Relaxed surfaces of ScSnO2 (R-3m)

Miller indices refer to the conventional cell with roughly a = 3.2 Å, c = 20.2 Å. A slab's termination, or an adsorbate's site, needn't be the most stable one. Unless it was free, the lattice is the bulk crystal's, which may come from another functional.

A (0001) slab with Sn beyond the crystal's formula (4 O, 2 Sc and 3 Sn atoms), relaxed in r2SCAN:
9
Lattice="3.2043 0 0 -1.6022 2.775 0 0 0 28.2811" pbc="T T F"
Sn 0 0 7.513
O 0 0 9.661
Sc 1.602 0.925 10.764
O 0 1.85 11.744
Sn 0 1.85 14.141
O 0 1.85 16.537
Sc 0 0 17.518
O 1.602 0.925 18.62
Sn 1.602 0.925 20.768

A (0001) slab (8 O, 4 Sc and 4 Sn atoms), relaxed in r2SCAN:
16
Lattice="3.2043 0 0 0 5.5501 0 0 0 28.2811" pbc="T T F"
Sn 0.56 1.325 7.976
O 1.404 2.63 9.576
O 0 0.105 9.665
Sc 3.12 3.708 10.606
Sc 1.537 0.93 10.924
O 1.517 4.552 11.663
O 3.129 1.918 11.773
Sn 3.123 1.85 14.142
Sn 1.527 4.625 14.14
O 3.137 1.782 16.508
O 1.525 4.698 16.618
Sc 1.546 2.771 17.358
Sc 3.128 5.542 17.675
O 0.007 3.595 18.616
O 1.412 1.07 18.704
Sn 0.566 2.374 20.305
